Relaxed structures: In0.6875Al0.3125Sb/In0.75Ga0.25Sb on In0.875Ga0.125Sb(001)

Each layer is strained to the substrate's lattice, and an alloy is one quasirandom cell.

Bulk In0.75Ga0.25Sb, strained in its (001) plane (4 Ga, 12 In and 16 Sb atoms), relaxed in r2SCAN+rVV10:
32
Lattice="9.157 0 0 0 9.157 0 0 0 12.7345" pbc="T T T"
In 4.596 0.02 0.774
In 9.14 0.023 0.76
Ga 4.598 4.561 0.775
In 9.142 4.558 0.763
Sb 2.395 4.564 2.301
Sb 6.766 4.578 2.33
Sb 2.298 0.008 2.385
Sb 6.861 -0.001 2.415
In 2.351 2.308 3.998
In 6.81 2.311 4.006
In 2.352 6.845 4.004
In 6.815 6.846 4.011
Sb 0.003 2.3 5.541
Sb 9.152 6.858 5.571
Sb 4.579 2.289 5.734
Sb 4.596 6.867 5.759
Ga 4.593 0.016 7.203
In 9.136 0.018 7.191
Ga 4.594 4.562 7.195
In 9.137 4.562 7.186
Sb 2.389 0.001 8.704
Sb 2.38 4.577 8.674
Sb 6.761 0.091 8.782
Sb 6.774 4.489 8.754
In 2.334 2.307 10.326
Ga 6.805 2.307 10.318
In 2.346 6.851 10.323
In 6.816 6.852 10.32
Sb 9.055 2.292 11.799
Sb 4.666 2.382 11.94
Sb 0.002 6.869 11.883
Sb 4.583 6.775 12.024

A superlattice of the two layers (6 Al, 5 Ga, 37 In and 48 Sb atoms), relaxed in r2SCAN:
96
Lattice="9.157 0 0 0 9.157 0 0 0 38.1117" pbc="T T T"
In 0.012 4.58 0.79
In 4.568 4.579 0.783
In 0.01 9.156 0.797
Al 4.569 9.155 0.802
Sb 6.773 0.009 2.336
Sb 2.386 0.002 2.366
Sb 2.292 4.578 2.418
Sb 6.866 4.569 2.386
In 2.326 2.284 4.035
In 6.835 2.284 4.02
In 2.326 6.874 4.028
In 6.835 6.873 3.976
Sb 9.155 2.282 5.618
Sb 9.137 6.877 5.58
Sb 4.585 2.379 5.721
Sb 4.605 6.78 5.683
Al 4.601 4.597 7.241
In 9.135 4.596 7.235
In 4.603 9.142 7.226
In 9.132 9.141 7.228
Sb 6.774 4.581 8.841
Sb 2.383 4.668 8.758
Sb 2.29 9.07 8.808
Sb 6.866 0.001 8.893
In 2.323 2.296 10.309
Al 6.838 2.292 10.312
Al 2.322 6.866 10.307
Al 6.842 6.868 10.31
Sb 0.002 6.861 11.701
Sb 9.07 2.297 11.782
Sb 4.583 6.952 11.803
Sb 4.67 2.206 11.885
In 4.599 4.6 13.387
In 9.139 4.601 13.377
Al 4.599 9.137 13.389
In 9.142 9.136 13.389
Sb 2.388 9.155 14.915
Sb 2.286 4.578 14.972
Sb 6.874 4.597 15.02
Sb 6.772 9.136 14.961
In 2.321 2.281 16.586
In 6.84 2.28 16.605
In 2.321 6.873 16.585
In 6.84 6.875 16.643
Sb 0.01 2.266 18.193
Sb 0.018 6.89 18.2
Sb 4.572 2.381 18.279
Sb 4.564 6.776 18.286
In 4.569 0 19.804
In 0.011 4.578 19.809
Ga 4.572 4.58 19.808
In 0.012 0 19.855
Sb 6.763 4.58 21.333
Sb 2.398 4.589 21.362
Sb 6.845 9.154 21.432
Sb 2.316 9.144 21.465
In 2.356 2.313 23.026
In 6.803 2.313 23.012
In 6.807 6.843 23.022
In 2.357 6.841 23.079
Sb 9.154 2.301 24.545
Sb 9.135 6.858 24.593
Sb 4.584 2.29 24.749
Sb 4.611 6.866 24.793
Ga 4.596 0.02 26.217
In 9.13 0.023 26.197
Ga 4.599 4.557 26.205
In 9.13 4.558 26.191
Sb 2.386 0.002 27.703
Sb 2.38 4.575 27.664
Sb 6.76 0.094 27.788
Sb 6.771 4.487 27.753
In 2.334 2.31 29.315
Ga 6.801 2.313 29.305
In 2.35 6.845 29.31
In 6.812 6.849 29.308
Sb 9.051 2.305 30.765
Sb 4.667 2.382 30.922
Sb 0.001 6.855 30.854
Sb 4.584 6.769 31.013
In 9.132 0.026 32.422
In 4.6 0.021 32.482
Ga 4.604 4.553 32.495
In 9.136 4.555 32.477
Sb 2.272 0.021 34.041
Sb 2.39 4.551 34.002
Sb 6.882 0 34.097
Sb 6.769 4.574 34.055
In 2.322 6.863 35.642
In 2.323 2.289 35.687
In 6.835 2.29 35.709
In 6.835 6.862 35.708
Sb 0.009 2.298 37.279
Sb 0.018 6.857 37.267
Sb 4.57 2.197 37.378
Sb 4.56 6.958 37.365
